Relaxed structures: P43212 ZnP2(001) on R-3m BaNiF6(10-10)

2 cells of ZnP2(001) on 1 of BaNiF6(10-10), with [1-10] along [0001]; the film is strained by +1.8% and −2.9% in the plane and +0.5% along its normal. The learned potential PET-MAD placed the film on the substrate, for up to three pairs of terminations. DFT then relaxed up to 6 Å on each side of the interface, with the rest of the substrate held and the rest of the film rigid, and the same atoms of each slab alone.

The interface (9 Ba, 54 F, 9 Ni, 32 P and 16 Zn atoms), relaxed in r2SCAN+rVV10:
120
Lattice="6.913 0 0 0 7.2476 0 0 0 51.2" pbc="T T F"
F 4.551 0.002 6.678
F 6.704 1.224 7.368
F 6.718 6.045 7.363
Ni 5.646 0.003 8.064
Ba 2.163 0.003 8.25
F 4.587 1.271 8.784
F 0.101 3.626 8.817
F 4.596 5.967 8.773
F 2.233 2.408 9.429
F 2.23 4.847 9.431
F 6.691 0.001 9.536
Ni 1.189 3.625 10.2
Ba 4.68 3.625 10.247
F 0.163 2.381 10.947
F 2.381 7.245 10.946
F 0.164 4.865 10.953
F 4.504 1.238 11.64
F 2.292 3.623 11.614
F 4.507 6.014 11.639
Ni 3.453 0 12.368
Ba 6.901 0.001 12.352
F 4.701 3.624 13.03
F 2.397 1.238 13.082
F 2.397 6.009 13.082
F 6.82 2.386 13.745
F 6.82 4.862 13.745
F 4.516 0 13.797
Ba 2.304 3.624 14.46
Ni 5.761 3.624 14.46
F 0.093 0 15.122
F 4.701 2.386 15.175
F 4.701 4.862 15.175
F 2.212 1.238 15.837
F 2.212 6.009 15.837
F 6.82 3.624 15.889
Ni 1.152 0 16.552
Ba 4.609 0 16.552
F 2.397 3.624 17.214
F 0.093 1.238 17.267
F 0.093 6.009 17.267
F 4.516 2.386 17.929
F 4.516 4.862 17.929
F 2.212 0 17.982
Ba 0 3.624 18.644
Ni 3.456 3.624 18.644
F 4.701 0 19.306
F 2.397 2.386 19.359
F 2.397 4.862 19.359
F 6.82 1.238 20.021
F 6.82 6.009 20.021
F 4.516 3.624 20.074
Ni 5.767 7.24 20.73
Ba 2.322 0 20.758
F 4.728 1.22 21.497
F 0.081 3.75 21.467
F 4.714 6.011 21.483
F 2.205 2.446 22.035
F 6.862 7.194 22.133
F 2.187 4.923 22.314
Ni 1.148 3.592 22.89
Ba 4.578 3.627 22.875
F 0.072 2.293 23.439
F 2.365 0.153 23.74
F 0.079 4.721 23.765
F 2.209 3.431 24.295
F 4.504 1.306 24.53
F 4.585 5.757 24.58
Ba 6.804 7.199 24.694
Ni 3.41 0.04 25.173
F 2.218 6.192 26.052
F 0.18 2.079 26.164
F 4.313 7.213 26.757
Zn 3.285 5.661 27.75
P 3.342 3.185 27.91
Zn 6.776 1.949 27.957
P 6.792 6.745 28.161
P 4.997 2.74 29.236
P 1.676 2.713 29.269
P 1.618 6.354 29.344
P 5.083 6.23 29.366
P 2.102 0.944 30.485
P 5.569 4.462 30.525
Zn 4.453 0.905 30.652
Zn 1.021 4.498 30.686
Zn 1.015 0.974 32.552
Zn 4.47 4.581 32.569
P 5.569 0.959 32.716
P 2.12 4.579 32.733
P 1.656 2.815 33.909
P 5.095 2.761 33.936
P 1.638 6.385 33.936
P 5.112 6.439 33.909
P 3.391 2.274 35.156
P 6.847 5.897 35.156
Zn 6.836 3.492 35.334
Zn 3.38 7.116 35.334
Zn 3.497 3.49 37.15
Zn 0.04 7.114 37.15
P 0.032 2.262 37.328
P 3.489 5.886 37.328
P 5.226 2.741 38.546
P 1.77 6.365 38.546
P 1.766 2.81 38.57
P 5.222 6.433 38.57
P 4.724 0.938 39.744
P 1.267 4.561 39.744
Zn 2.377 0.954 39.92
Zn 5.834 4.578 39.92
Zn 5.828 0.875 41.785
Zn 2.371 4.499 41.785
P 1.254 0.887 41.943
P 4.71 4.511 41.943
P 1.705 2.658 43.121
P 5.161 6.282 43.121
P 5.294 2.743 43.163
P 1.838 6.366 43.163
Zn 3.527 1.667 44.134
Zn 0.071 5.29 44.134
P 0.034 2.993 44.538
P 3.49 6.617 44.538

The strained slab of P43212 ZnP2(001) alone (32 P and 16 Zn atoms), relaxed in r2SCAN+rVV10:
48
Lattice="6.913 0 0 0 7.2476 0 0 0 30.24" pbc="T T F"
P 3.349 2.944 6.783
P 6.805 6.568 6.783
Zn 6.759 1.618 7.206
Zn 3.303 5.241 7.206
P 1.672 2.628 8.203
P 4.988 2.697 8.177
P 1.532 6.321 8.177
P 5.129 6.252 8.203
P 2.083 0.856 9.398
P 5.539 4.479 9.398
Zn 4.441 0.839 9.553
Zn 0.984 4.463 9.553
Zn 0.976 0.94 11.443
Zn 4.433 4.564 11.443
P 5.539 0.929 11.604
P 2.083 4.553 11.604
P 5.053 2.732 12.812
P 1.615 2.785 12.785
P 1.597 6.355 12.812
P 5.071 6.409 12.785
P 3.35 2.244 14.031
P 6.806 5.868 14.031
Zn 6.795 3.462 14.21
Zn 3.339 7.086 14.21
Zn 3.456 3.46 16.025
Zn 6.912 7.084 16.025
P 6.904 2.233 16.203
P 3.448 5.856 16.203
P 5.185 2.712 17.422
P 1.725 2.78 17.445
P 1.729 6.336 17.422
P 5.181 6.404 17.445
P 4.683 0.908 18.619
P 1.226 4.532 18.619
Zn 2.336 0.925 18.796
Zn 5.793 4.548 18.796
Zn 5.787 0.845 20.66
Zn 2.33 4.469 20.66
P 1.213 0.857 20.818
P 4.669 4.481 20.818
P 1.664 2.628 21.996
P 5.253 2.713 22.038
P 1.797 6.337 22.038
P 5.12 6.252 21.996
Zn 3.486 1.637 23.01
Zn 0.03 5.261 23.01
P 6.905 2.964 23.414
P 3.449 6.587 23.414
